Relaxed structures from a DFT study of interstitial H near the interface of SiO2 on Si0.75Ge0.25(110) strained to Si

They can include metastable forms and reference structures, such as a clean host or a free molecule. Learned potentials proposed many of the starting structures, and made any amorphous part.

A periodic cell (Ge24H7O73Si128, charge +1), relaxed in r2SCAN:
232
Lattice="10.8886 0 0 0 11.5491 0 -0.1192 0.8476 31.2664" pbc="T T T"
Si 1.503 4.101 0.54
Si 7.939 2.167 0.639
Si 7.968 6.079 0.621
Si 1.523 0.329 0.656
Si 2.857 6.045 0.672
Si 1.446 7.897 0.673
Si 2.729 9.873 0.719
Si 2.907 2.217 0.786
Si 6.682 4.137 0.833
Si 6.72 8.038 0.837
Si 8.093 9.931 0.807
Si 6.657 0.211 0.878
Si -0.001 0.307 2.506
Si 9.496 2.21 2.458
Si 0.021 4.125 2.454
Si 9.493 6.024 2.459
Ge 0.014 7.947 2.591
Si 9.548 9.921 2.623
Si 4.029 6.051 2.704
Si 3.998 9.904 2.703
Si 5.355 0.249 2.791
Si 4.059 2.189 2.793
Ge 5.41 4.132 2.811
Ge 5.404 7.995 2.788
Si 1.245 0.273 4.54
Si 8.163 2.196 4.469
Si 1.29 4.162 4.488
Si 8.204 6.044 4.494
Si 6.789 0.291 4.626
Ge 2.618 2.202 4.646
Si 2.674 6.047 4.601
Si 1.305 7.942 4.621
Ge 2.647 9.902 4.639
Ge 8.186 9.905 4.602
Si 6.859 4.132 4.662
Si 6.827 7.946 4.67
Si 10.853 0.246 6.507
Ge 9.47 2.172 6.481
Ge -0.018 4.151 6.493
Si 4.084 6.043 6.505
Si 9.499 6.088 6.466
Si 5.458 0.259 6.565
Ge 4.078 2.209 6.594
Si 5.471 4.145 6.558
Si -0.025 7.979 6.556
Si 5.436 7.972 6.569
Si 4.084 9.899 6.565
Si 9.515 9.89 6.579
Ge 8.124 6.062 8.424
Ge 1.346 0.268 8.47
Si 6.792 0.266 8.493
Si 2.701 2.221 8.532
Si 8.126 2.19 8.468
Si 1.336 4.108 8.48
Si 6.776 4.102 8.495
Ge 2.718 6.05 8.473
Si 1.339 7.995 8.481
Si 6.751 8.005 8.523
Si 2.738 9.874 8.502
Si 8.146 9.898 8.497
Si 9.49 2.188 10.393
Si -0.012 4.087 10.409
Si 4.077 6.085 10.431
Ge 9.543 6.062 10.401
Si 0.017 8.018 10.434
Si 9.514 9.9 10.414
Si -0.035 11.82 10.438
Ge 5.405 11.815 10.447
Si 4.012 2.202 10.467
Ge 5.416 4.124 10.46
Si 5.429 7.987 10.477
Si 4.036 9.863 10.47
Si 8.133 2.192 12.321
Si 2.678 2.188 12.396
Si 1.319 4.102 12.352
Si 6.782 4.094 12.414
Ge 2.676 6.064 12.354
Ge 8.133 6.053 12.386
Si 1.308 8.019 12.409
Si 6.745 7.992 12.434
Si 2.707 9.9 12.418
Ge 8.161 9.899 12.386
Si 1.344 11.805 12.36
Si 6.776 11.834 12.402
Si 4.056 2.172 14.306
Ge 9.519 2.216 14.253
Si 5.425 4.072 14.334
Si 0.006 4.151 14.297
Ge 4.1 6.066 14.333
Si 9.528 6.063 14.311
Si 5.417 11.825 14.323
Si -0.031 7.98 14.355
Si 5.425 8.033 14.393
Si 4.031 9.92 14.389
Si 9.485 9.866 14.374
Ge 0.015 11.781 14.35
Si 1.454 4.099 16.155
Ge 8.077 6.054 16.203
Si 2.775 2.168 16.263
Ge 8.198 2.191 16.271
Si 6.739 4.091 16.272
Si 2.727 6.033 16.266
Si 8.077 9.91 16.261
Si 1.352 11.848 16.341
Si 6.75 11.826 16.258
Ge 1.308 7.972 16.362
Si 6.692 8.019 16.388
Si 2.709 9.923 16.378
Si 0.186 4.195 18.072
Si 9.516 5.941 18.06
Si 4.106 2.183 18.218
Si 9.664 2.325 18.178
Si 5.44 4.109 18.242
Si 4.032 5.989 18.206
Si 10.666 7.977 18.249
Si 9.411 9.972 18.169
Si 5.442 11.798 18.214
Si -0.035 11.814 18.268
Si 5.285 7.946 18.36
Si 3.994 9.971 18.384
H 3.181 2.171 19.393
O 8.621 2.748 19.388
O 8.6 5.506 19.37
O 1.039 4.339 19.496
O 6.427 11.739 19.539
O 6.38 4.109 19.609
O 3.102 5.993 19.569
O 8.524 10.103 19.562
O 0.845 11.589 19.651
O 6.098 7.68 19.797
O 3.111 10.252 19.769
Si 7.962 4.125 19.935
Si 1.905 5.346 20.428
Si 0.269 7.924 20.529
Si 7.423 10.866 20.456
Si 1.762 10.64 20.588
O 1.008 6.554 21.02
O 1.05 9.259 21.045
H 9.831 7.952 21.177
Si 6.115 8.202 21.318
O 6.651 9.727 21.314
O 8.277 4.115 21.499
O 8.088 11.9 21.51
O 2.499 4.52 21.678
O 4.637 8.233 22.009
O 1.966 11.444 21.979
O 6.994 7.227 22.294
O 3.111 2.111 22.599
O 4.962 3.999 22.583
Si 3.367 3.705 22.732
Si 8.742 4.61 22.939
Si 7.7 0.84 22.997
O 6.603 2.017 23.017
O 9.202 6.169 23.01
Si 2.092 0.992 23.152
O 9.987 3.735 23.463
Si 8.114 7.281 23.477
O 0.712 1.686 23.641
Si 6.103 3.432 23.597
Si 4.48 8.339 23.613
O 8.447 8.874 23.665
O 9.037 1.282 23.767
O 7.392 4.381 23.829
O 7.029 11.169 23.789
O 3.254 9.3 24.027
Si 10.212 2.298 24.167
O 4.132 6.87 24.223
H 0.36 9.62 24.205
O 2.947 4.068 24.272
O 5.851 8.916 24.262
Si 7.253 9.716 24.41
O 2.661 11.791 24.487
O 7.815 6.846 25.033
O 0.819 9.908 24.998
Si 2.396 10.267 24.978
O 5.366 3.304 25.052
Si 3.924 3.842 25.544
Si 3.589 6.721 25.744
O 10.132 2.515 25.786
O 1.986 6.945 25.823
O 7.608 9.939 25.974
O 10.267 7.121 26.13
O 9.043 4.863 26.338
O 4.002 5.261 26.328
Si 8.784 6.463 26.274
H 6.68 0.735 26.458
O 3.295 2.697 26.515
O 4.291 7.915 26.568
O 2.829 10.164 26.566
Si 9.44 3.42 26.94
Si 0.789 7.005 26.901
Si 6.772 10.919 26.971
O 5.299 10.316 27.158
H 1.877 11.877 27.247
Si 4.051 9.332 27.298
O 8.115 2.776 27.623
O 8.106 7.037 27.619
O 1.523 1.113 27.736
O 0.901 5.693 27.832
O 1 8.24 27.919
Si 2.773 2.31 27.957
O 10.469 3.528 28.198
O 7.476 10.921 28.43
O 9.895 12.023 28.539
O 2.103 3.521 28.728
O 9.67 9.429 28.692
O 3.792 1.454 28.842
Si 0.756 4.441 28.812
O 7.366 4.951 28.908
O 3.855 8.941 28.854
Si 7.456 3.355 28.991
Si 7.402 6.553 28.982
Si 0.523 12.047 29.045
O 5.933 2.833 29.08
O 5.895 7.155 29.059
Si 0.326 9.121 29.069
O 1.117 10.561 29.107
Si 8.919 10.81 29.086
Si 4.76 8.011 29.846
Si 4.837 2.051 29.952
O 8.317 2.914 30.303
O 8.302 6.987 30.271
O 0.755 1.358 30.356
O 0.551 4.861 30.352
O 3.763 7.006 30.632
O 0.432 8.516 30.552
O 8.88 10.927 30.687
O 5.539 0.889 30.807
H 3.537 10.75 30.83
O 3.981 3.041 30.892
O 5.525 9.014 30.851
H 5.585 5.027 30.982

A periodic cell (Ge24H7O73Si128, charge +1), relaxed in r2SCAN:
232
Lattice="10.8886 0 0 0 11.5491 0 -0.1192 0.8476 31.2664" pbc="T T T"
Si 7.949 2.176 0.642
Si 1.503 4.096 0.57
Si 7.97 6.093 0.632
Si 1.526 0.322 0.705
Si 2.858 6.04 0.687
Si 1.481 7.917 0.654
Si 2.76 9.886 0.74
Si 6.655 0.222 0.848
Si 2.912 2.216 0.807
Si 6.692 4.145 0.841
Si 8.085 9.931 0.805
Si 6.706 8.042 0.85
Si 0.004 0.305 2.542
Si 9.5 2.206 2.468
Si 0.012 4.128 2.466
Si 9.497 6.037 2.464
Ge 0.021 7.959 2.564
Si 9.54 9.926 2.627
Si 4.031 6.051 2.717
Si 4.015 9.911 2.72
Si 5.371 0.257 2.781
Si 4.069 2.193 2.807
Ge 5.417 4.136 2.818
Ge 5.405 7.994 2.807
Si 8.165 2.199 4.476
Si 1.291 4.163 4.494
Si 8.211 6.05 4.501
Si 1.247 0.274 4.566
Si 6.794 0.295 4.624
Si 2.67 6.051 4.607
Si 1.305 7.95 4.607
Ge 2.652 9.906 4.647
Ge 8.187 9.906 4.609
Ge 2.621 2.204 4.654
Si 6.867 4.138 4.667
Si 6.831 7.946 4.683
Si 10.853 0.248 6.524
Ge 9.472 2.174 6.489
Ge -0.016 4.152 6.499
Si 4.082 6.045 6.509
Si 9.505 6.091 6.471
Si -0.021 7.984 6.549
Si 5.46 0.261 6.563
Ge 4.081 2.212 6.599
Si 5.472 4.149 6.559
Si 5.435 7.973 6.577
Si 4.086 9.901 6.572
Si 9.516 9.892 6.584
Ge 8.126 6.064 8.426
Ge 1.347 0.269 8.482
Si 6.792 0.267 8.492
Si 2.702 2.222 8.536
Si 8.125 2.192 8.472
Si 1.337 4.109 8.483
Si 6.776 4.105 8.495
Ge 2.717 6.052 8.476
Si 1.34 7.998 8.478
Si 6.751 8.006 8.528
Si 2.739 9.876 8.507
Si 8.145 9.899 8.499
Si 9.489 2.188 10.397
Si -0.014 4.087 10.41
Si 4.076 6.085 10.431
Ge 9.543 6.063 10.402
Si 0.016 8.02 10.431
Si 9.513 9.9 10.414
Si -0.036 11.821 10.443
Ge 5.404 11.816 10.445
Si 4.013 2.203 10.468
Ge 5.416 4.126 10.458
Si 5.428 7.987 10.479
Si 4.036 9.864 10.473
Si 8.131 2.192 12.325
Si 2.676 2.187 12.395
Si 1.316 4.101 12.352
Si 6.781 4.094 12.411
Ge 2.673 6.064 12.351
Ge 8.132 6.053 12.385
Si 1.307 8.019 12.406
Si 6.743 7.992 12.434
Si 2.704 9.9 12.419
Ge 8.158 9.899 12.383
Si 1.342 11.806 12.363
Si 6.775 11.834 12.4
Si 4.053 2.17 14.304
Ge 9.514 2.215 14.26
Si 0.002 4.15 14.297
Si 5.421 4.071 14.326
Ge 4.097 6.065 14.327
Si 9.526 6.062 14.308
Ge 0.01 11.781 14.35
Si 5.415 11.825 14.32
Si -0.034 7.98 14.35
Si 5.422 8.032 14.391
Si 4.029 9.92 14.388
Si 9.482 9.866 14.368
Si 1.449 4.097 16.154
Ge 8.076 6.053 16.199
Si 2.767 2.164 16.259
Ge 8.193 2.191 16.28
Si 6.735 4.091 16.261
Si 2.72 6.033 16.255
Si 8.076 9.908 16.253
Si 1.343 11.846 16.34
Si 6.748 11.824 16.255
Ge 1.304 7.971 16.355
Si 6.692 8.018 16.382
Si 2.703 9.921 16.374
Si 0.184 4.192 18.073
Si 9.516 5.94 18.056
Si 4.099 2.178 18.21
Si 9.658 2.327 18.191
Si 5.426 4.107 18.22
Si 4.025 5.992 18.19
Si 10.669 7.974 18.246
Si 9.407 9.963 18.161
Si 5.435 11.793 18.206
Si -0.045 11.811 18.268
Si 5.285 7.942 18.35
Si 3.991 9.965 18.377
H 3.179 2.17 19.388
O 8.631 2.76 19.415
O 8.597 5.512 19.367
O 1.04 4.337 19.496
O 8.507 10.076 19.547
O 6.422 11.732 19.53
O 6.371 4.109 19.582
O 3.093 6.005 19.551
O 0.841 11.58 19.644
O 6.095 7.667 19.787
O 3.108 10.244 19.762
Si 7.945 4.138 19.929
Si 1.911 5.347 20.421
Si 7.413 10.847 20.441
Si 0.271 7.919 20.528
Si 1.761 10.636 20.582
O 1.01 6.549 21.021
O 1.047 9.257 21.042
H 9.831 7.942 21.174
Si 6.105 8.187 21.307
O 6.636 9.716 21.304
O 8.201 4.159 21.504
O 8.092 11.876 21.49
O 2.529 4.523 21.66
O 4.63 8.21 21.998
O 1.967 11.45 21.964
O 6.99 7.216 22.284
O 3.136 2.107 22.57
O 4.989 4.002 22.582
Si 3.391 3.701 22.714
Si 8.729 4.613 22.932
Si 7.71 0.827 22.972
O 6.631 2.018 22.989
O 9.193 6.168 23.03
Si 2.126 0.987 23.141
O 9.994 3.724 23.385
Si 8.104 7.291 23.467
O 0.746 1.696 23.637
Si 6.117 3.415 23.599
Si 4.461 8.338 23.601
O 8.432 8.882 23.641
O 9.065 1.259 23.723
O 7.028 11.177 23.781
O 7.418 4.349 23.875
O 3.23 9.295 23.981
Si 10.226 2.295 24.098
O 4.127 6.867 24.219
O 5.834 8.925 24.25
H 0.395 9.67 24.201
O 2.958 4.053 24.251
Si 7.24 9.721 24.398
O 2.707 11.787 24.46
O 5.366 3.255 25.042
O 7.798 6.876 25.034
O 0.846 9.921 25.01
Si 2.428 10.275 24.985
Si 3.921 3.8 25.531
O 10.081 2.566 25.719
Si 3.604 6.686 25.742
O 1.991 6.883 25.836
O 7.62 9.931 25.957
O 10.257 7.248 26.091
O 4.022 5.222 26.306
Si 8.787 6.576 26.275
O 9.099 4.971 26.372
O 3.265 2.679 26.495
O 2.923 10.092 26.521
H 6.638 12.239 26.478
O 4.325 7.84 26.597
Si 9.396 3.486 26.837
Si 0.778 7.111 26.865
Si 6.793 10.878 26.994
O 5.366 10.21 27.249
Si 4.078 9.272 27.307
O 8.168 2.844 27.641
O 8.114 7.111 27.632
O 1.081 8.344 27.845
O 1.301 1.508 27.887
H 0.284 2.611 27.907
O 0.702 5.837 27.876
Si 2.71 2.365 27.953
O 10.654 3.495 28.042
O 7.541 10.921 28.426
O 2.25 3.772 28.643
O 9.918 12.072 28.607
O 9.765 9.478 28.672
Si 0.873 4.585 28.817
O 3.736 1.522 28.853
O 7.396 4.993 28.88
O 3.827 8.891 28.864
Si 7.45 3.402 29.003
Si 7.415 6.596 28.992
Si 0.436 9.218 29.022
Si 0.582 12.126 29.049
O 5.934 2.869 29.069
O 5.903 7.164 29.082
O 1.215 10.653 29.068
Si 8.977 10.828 29.1
Si 4.815 2.091 29.936
Si 4.747 7.998 29.865
O 8.331 2.962 30.297
O 8.317 7.008 30.283
O 0.548 4.851 30.355
O 0.704 1.334 30.458
O 0.547 8.559 30.485
O 3.77 6.968 30.649
O 8.892 10.876 30.703
O 5.535 0.925 30.777
H 3.564 10.784 30.848
O 3.985 3.073 30.91
O 5.496 9.007 30.875
H 5.61 5.028 30.978

A periodic cell (Ge24H7O73Si128, charge +1), relaxed in r2SCAN:
232
Lattice="10.8886 0 0 0 11.5491 0 -0.1192 0.8476 31.2664" pbc="T T T"
Si 1.48 0.334 0.608
Si 7.896 2.151 0.628
Si 1.5 4.12 0.572
Si 7.951 6.064 0.619
Si 1.454 7.919 0.64
Si 2.854 6.055 0.68
Si 2.719 9.895 0.697
Si 6.596 0.206 0.837
Si 2.879 2.216 0.771
Si 6.658 4.13 0.833
Si 6.707 8.033 0.817
Si 8.06 9.94 0.792
Si 9.476 2.201 2.439
Si 10.875 0.304 2.489
Si -0.002 4.123 2.459
Si 9.479 6.028 2.454
Ge 0 7.954 2.555
Si 9.522 9.927 2.61
Si 4.02 6.06 2.709
Si 3.978 9.906 2.688
Si 5.332 0.249 2.776
Si 4.032 2.184 2.781
Ge 5.383 4.127 2.807
Ge 5.395 8.001 2.776
Si 1.227 0.271 4.528
Si 8.148 2.195 4.456
Si 1.273 4.161 4.488
Si 8.189 6.047 4.488
Si 6.774 0.291 4.609
Ge 2.6 2.2 4.64
Si 2.655 6.051 4.597
Si 1.283 7.945 4.6
Ge 2.631 9.9 4.627
Ge 8.175 9.906 4.597
Si 6.845 4.132 4.651
Si 6.815 7.95 4.662
Si 10.842 0.246 6.5
Ge 9.457 2.171 6.471
Ge 10.859 4.152 6.492
Si 4.07 6.044 6.499
Si 9.486 6.088 6.461
Si 10.852 7.98 6.544
Si 5.447 0.258 6.554
Ge 4.066 2.208 6.585
Si 5.459 4.145 6.551
Si 5.423 7.973 6.562
Si 4.071 9.899 6.555
Si 9.503 9.892 6.575
Ge 8.116 6.062 8.422
Ge 1.337 0.268 8.463
Si 6.782 0.266 8.485
Si 2.695 2.22 8.529
Si 8.117 2.19 8.461
Si 1.328 4.107 8.477
Si 6.766 4.102 8.489
Ge 2.71 6.05 8.471
Si 1.33 7.996 8.472
Si 6.742 8.006 8.517
Si 2.729 9.875 8.496
Si 8.138 9.899 8.494
Si 9.483 2.187 10.387
Si -0.017 4.086 10.406
Si 4.072 6.085 10.428
Ge 9.538 6.061 10.399
Si 0.012 8.018 10.43
Si 9.509 9.9 10.411
Si -0.04 11.82 10.433
Ge 5.402 11.814 10.445
Si 4.008 2.201 10.465
Ge 5.413 4.124 10.46
Si 5.425 7.987 10.473
Si 4.031 9.863 10.464
Si 8.132 2.191 12.319
Si 1.317 4.101 12.349
Si 2.677 2.187 12.397
Si 6.781 4.094 12.417
Ge 2.675 6.063 12.353
Ge 8.135 6.052 12.39
Si 1.305 8.018 12.407
Si 6.745 7.992 12.429
Si 2.704 9.899 12.415
Ge 8.162 9.898 12.388
Si 1.342 11.806 12.355
Si 6.775 11.833 12.402
Si 4.059 2.171 14.308
Ge 9.521 2.217 14.251
Si 5.427 4.072 14.34
Si 0.01 4.151 14.297
Ge 4.101 6.065 14.332
Si 9.53 6.062 14.318
Ge 0.018 11.782 14.348
Si 5.42 11.825 14.327
Si -0.026 7.978 14.36
Si 5.427 8.032 14.388
Si 4.034 9.918 14.384
Si 9.488 9.865 14.38
Si 1.464 4.097 16.153
Ge 8.078 6.051 16.213
Si 2.787 2.168 16.271
Ge 8.202 2.192 16.27
Si 6.739 4.089 16.285
Si 2.739 6.031 16.273
Si 8.08 9.909 16.268
Si 1.364 11.848 16.334
Si 6.756 11.827 16.264
Ge 1.315 7.97 16.369
Si 6.695 8.018 16.382
Si 2.719 9.922 16.376
Si 0.189 4.191 18.063
Si 9.518 5.935 18.071
Si 4.12 2.182 18.232
Si 9.675 2.316 18.17
Si 4.045 5.988 18.217
Si 9.416 9.972 18.175
Si 5.465 11.803 18.232
Si 5.459 4.106 18.271
Si 10.664 7.973 18.253
Si -0.023 11.808 18.256
Si 5.296 7.949 18.354
Si 4.014 9.975 18.377
H 3.192 2.164 19.405
O 8.643 2.727 19.398
O 8.629 5.488 19.402
O 1.042 4.338 19.489
O 6.409 4.098 19.64
O 3.103 6.001 19.573
O 8.552 10.125 19.585
O 0.857 11.584 19.639
O 6.448 11.749 19.565
O 6.126 7.697 19.786
O 3.131 10.255 19.761
Si 7.994 4.103 19.955
Si 1.902 5.349 20.421
Si 0.27 7.925 20.53
Si 7.444 10.874 20.479
Si 1.776 10.633 20.572
O 0.998 6.547 21.02
O 1.072 9.252 21.022
H 9.838 7.963 21.192
Si 6.121 8.207 21.31
O 6.668 9.731 21.331
O 8.348 4.065 21.523
O 8.108 11.898 21.558
O 2.489 4.518 21.671
O 4.638 8.225 21.985
O 1.984 11.45 21.953
O 6.996 7.219 22.283
O 3.111 2.112 22.584
O 4.954 3.996 22.579
Si 3.357 3.707 22.726
Si 7.685 0.831 23.034
O 6.61 2.022 23.034
Si 8.724 4.609 22.967
O 9.195 6.161 23.029
Si 2.136 0.962 23.141
Si 8.101 7.284 23.473
Si 6.075 3.428 23.609
O 9.956 3.743 23.592
Si 4.443 8.335 23.587
O 0.735 1.669 23.65
O 8.419 8.873 23.676
O 7.363 4.387 23.831
O 7.017 11.17 23.828
O 9.011 1.291 23.864
O 3.196 9.277 23.965
Si 10.237 2.265 24.115
O 4.112 6.862 24.199
O 5.811 8.922 24.245
O 2.923 4.062 24.259
Si 7.218 9.702 24.428
O 2.714 11.788 24.472
H 0.355 9.271 24.708
O 0.786 10.121 24.818
O 7.803 6.843 25.032
Si 2.393 10.267 24.959
O 5.332 3.283 25.053
Si 3.882 3.816 25.55
Si 3.6 6.708 25.733
O 1.994 6.965 25.828
O 10.271 2.486 25.889
O 7.576 9.902 25.994
O 10.276 7.158 26.081
O 9.09 4.865 26.263
O 3.984 5.244 26.31
Si 8.801 6.489 26.253
H 0.055 1.944 26.391
O 3.22 2.698 26.501
O 2.849 10.024 26.497
H 6.67 12.248 26.471
O 4.362 7.856 26.563
Si 0.791 7.058 26.898
Si 9.411 3.519 27.047
Si 6.75 10.887 27.002
O 5.283 10.288 27.196
Si 4.053 9.274 27.281
O 8.095 2.794 27.6
O 8.145 6.998 27.625
O 1.261 1.398 27.705
Si 2.609 2.313 27.929
O 0.831 5.776 27.86
O 0.99 8.329 27.853
O 10.447 3.623 28.257
O 7.458 10.902 28.454
O 9.839 12.063 28.52
O 2.144 3.662 28.692
O 9.677 9.464 28.688
O 3.641 1.469 28.84
Si 0.786 4.521 28.848
O 3.824 8.874 28.834
O 7.318 4.929 28.854
Si 0.512 12.152 28.941
O 5.852 2.799 29.001
Si 7.366 3.334 28.976
Si 7.395 6.53 28.978
O 5.9 7.149 29.048
Si 0.355 9.216 29.028
O 1.113 10.657 29.043
Si 8.916 10.836 29.093
Si 4.748 7.985 29.839
Si 4.738 2.045 29.9
O 0.681 1.365 30.349
O 8.234 2.895 30.274
O 8.299 6.931 30.268
O 0.547 4.918 30.382
O 0.49 8.561 30.49
O 3.772 6.974 30.643
O 8.871 10.941 30.694
O 5.478 0.904 30.764
O 5.507 9.003 30.833
H 3.536 10.751 30.816
O 3.957 3.062 30.88
H 5.577 5.018 30.968

A periodic cell (Ge24H7O73Si128, charge +1), relaxed in r2SCAN:
232
Lattice="10.8886 0 0 0 11.5491 0 -0.1192 0.8476 31.2664" pbc="T T T"
Si 7.894 2.151 0.62
Si 1.49 4.118 0.568
Si 7.949 6.06 0.613
Si 1.45 7.92 0.643
Si 1.51 0.343 0.655
Si 2.847 6.054 0.678
Si 2.726 9.891 0.713
Si 6.601 0.202 0.843
Si 2.894 2.231 0.786
Si 6.654 4.129 0.833
Si 6.703 8.027 0.82
Si 8.059 9.933 0.797
Si 9.47 2.204 2.439
Si 10.87 0.308 2.501
Si -0.004 4.122 2.462
Si 9.475 6.026 2.452
Ge -0.003 7.952 2.557
Si 9.522 9.925 2.613
Si 4.017 6.058 2.709
Si 3.987 9.904 2.7
Si 5.338 0.249 2.784
Si 4.046 2.19 2.793
Ge 5.393 4.133 2.815
Ge 5.397 7.996 2.783
Si 1.229 0.272 4.536
Si 8.149 2.196 4.461
Si 1.272 4.16 4.49
Si 8.193 6.047 4.492
Si 6.777 0.291 4.617
Ge 2.602 2.201 4.644
Si 2.655 6.049 4.599
Si 1.283 7.944 4.602
Ge 2.631 9.899 4.633
Ge 8.176 9.906 4.601
Si 6.849 4.134 4.66
Si 6.817 7.948 4.668
Si 10.843 0.246 6.507
Ge 9.459 2.171 6.476
Ge 10.86 4.151 6.497
Si 4.07 6.044 6.502
Si 9.489 6.088 6.465
Si 10.854 7.98 6.548
Si 5.447 0.258 6.56
Ge 4.067 2.209 6.59
Si 5.46 4.146 6.556
Si 5.424 7.972 6.567
Si 4.071 9.899 6.561
Si 9.505 9.891 6.579
Ge 8.117 6.062 8.425
Ge 1.339 0.268 8.47
Si 6.782 0.265 8.49
Si 2.696 2.22 8.534
Si 8.117 2.189 8.465
Si 1.329 4.107 8.481
Si 6.767 4.102 8.494
Ge 2.711 6.05 8.474
Si 1.331 7.995 8.476
Si 6.742 8.005 8.521
Si 2.73 9.874 8.502
Si 8.138 9.898 8.497
Si 9.483 2.186 10.391
Si -0.018 4.085 10.41
Si 4.073 6.084 10.431
Ge 9.538 6.061 10.402
Si 0.012 8.018 10.433
Si 9.509 9.899 10.414
Si -0.04 11.82 10.438
Si 4.009 2.201 10.469
Ge 5.413 4.124 10.465
Si 5.425 7.986 10.477
Si 4.031 9.862 10.471
Ge 5.402 11.814 10.45
Si 8.132 2.19 12.323
Si 2.677 2.187 12.4
Si 1.316 4.1 12.352
Si 6.782 4.093 12.42
Ge 2.673 6.063 12.355
Ge 8.134 6.052 12.393
Si 1.305 8.018 12.41
Si 6.745 7.991 12.433
Si 2.704 9.899 12.421
Ge 8.162 9.898 12.391
Si 1.342 11.805 12.36
Si 6.775 11.833 12.408
Si 4.058 2.17 14.311
Ge 9.52 2.215 14.255
Si 0.008 4.149 14.3
Si 5.426 4.071 14.342
Ge 4.101 6.064 14.332
Si 9.529 6.061 14.321
Si 5.419 11.824 14.333
Si -0.027 7.979 14.363
Si 5.425 8.032 14.391
Si 4.032 9.918 14.392
Si 9.488 9.866 14.381
Ge 0.018 11.781 14.354
Si 1.463 4.096 16.155
Ge 8.076 6.052 16.213
Si 2.787 2.167 16.275
Ge 8.198 2.189 16.273
Si 6.739 4.088 16.285
Si 2.737 6.03 16.271
Si 8.079 9.909 16.268
Si 1.362 11.847 16.341
Si 6.751 11.824 16.272
Ge 1.316 7.97 16.37
Si 6.692 8.019 16.384
Si 2.719 9.922 16.387
Si 0.187 4.191 18.064
Si 9.517 5.935 18.069
Si 4.119 2.182 18.236
Si 9.67 2.318 18.175
Si 4.043 5.99 18.213
Si 9.416 9.969 18.174
Si 5.46 11.799 18.245
Si 5.455 4.108 18.269
Si 10.667 7.972 18.252
Si -0.027 11.808 18.262
Si 5.296 7.948 18.361
Si 4.005 9.973 18.399
H 3.187 2.169 19.406
O 8.632 2.733 19.392
O 8.624 5.492 19.395
O 1.042 4.337 19.487
O 6.403 4.106 19.635
O 3.096 6.007 19.563
O 8.548 10.115 19.579
O 0.849 11.579 19.646
O 6.451 11.746 19.57
O 6.134 7.687 19.784
O 3.114 10.246 19.781
Si 7.987 4.11 19.957
Si 1.904 5.346 20.418
Si 0.264 7.916 20.531
Si 7.45 10.869 20.483
Si 1.758 10.631 20.59
O 1.002 6.545 21.022
O 1.046 9.251 21.044
H 9.827 7.941 21.183
Si 6.138 8.194 21.31
O 6.673 9.721 21.327
O 8.334 4.076 21.519
O 8.126 11.885 21.554
O 2.506 4.512 21.657
O 4.654 8.208 21.985
O 1.943 11.439 21.981
O 7.013 7.21 22.281
O 3.094 2.1 22.584
O 4.962 3.968 22.568
Si 3.363 3.691 22.712
Si 7.716 0.822 23.037
O 6.622 2 23.024
Si 8.743 4.588 22.97
O 9.207 6.145 23.033
Si 2.099 0.972 23.16
Si 8.115 7.265 23.478
Si 6.093 3.407 23.594
O 9.968 3.717 23.562
Si 4.467 8.327 23.586
O 0.719 1.665 23.681
O 8.441 8.858 23.674
O 7.37 4.372 23.828
O 7.032 11.153 23.813
O 9.027 1.273 23.866
O 3.234 9.29 23.957
H 0.401 9.607 24.136
Si 10.23 2.273 24.224
O 2.936 4.066 24.245
O 4.117 6.86 24.204
O 5.836 8.903 24.248
Si 7.241 9.691 24.421
O 2.696 11.775 24.477
O 0.821 9.923 24.939
O 5.341 3.265 25.04
O 7.798 6.831 25.033
Si 2.408 10.247 24.96
Si 3.904 3.828 25.521
Si 3.599 6.704 25.734
O 1.994 6.928 25.832
O 10.243 2.48 25.884
O 7.589 9.901 25.989
O 10.257 7.145 26.093
O 9.07 4.855 26.296
O 4.006 5.239 26.305
Si 8.79 6.462 26.259
O 3.227 2.709 26.488
O 2.863 10.051 26.507
H 6.658 12.247 26.454
O 4.347 7.855 26.571
Si 0.777 7.067 26.879
H 0.657 1.675 26.979
Si 9.446 3.447 26.97
Si 6.755 10.887 26.984
O 5.297 10.274 27.206
Si 4.055 9.276 27.285
O 8.111 2.782 27.601
O 8.121 6.997 27.623
O 1.278 1.397 27.708
O 1.006 8.34 27.837
Si 2.682 2.396 27.94
O 0.811 5.809 27.887
O 10.46 3.595 28.231
O 7.465 10.918 28.44
O 9.849 12.073 28.555
O 2.134 3.692 28.69
O 9.692 9.476 28.676
Si 0.743 4.534 28.838
O 3.82 8.886 28.841
O 3.626 1.481 28.85
O 7.286 4.922 28.874
O 5.864 2.773 29
Si 7.384 3.327 28.956
Si 7.383 6.522 28.973
Si 0.366 9.206 29.014
O 1.133 10.66 29.046
Si 0.489 12.122 29.027
O 5.891 7.152 29.056
Si 8.908 10.828 29.093
Si 4.742 7.99 29.842
Si 4.754 2.043 29.915
O 8.238 2.893 30.272
O 8.292 6.929 30.264
O 0.738 1.393 30.363
O 0.527 4.894 30.387
O 0.495 8.572 30.484
O 3.761 6.977 30.642
O 8.871 10.927 30.694
O 5.467 0.89 30.777
O 5.496 9.005 30.844
H 3.529 10.758 30.821
O 3.958 3.063 30.877
H 5.56 5.024 30.981
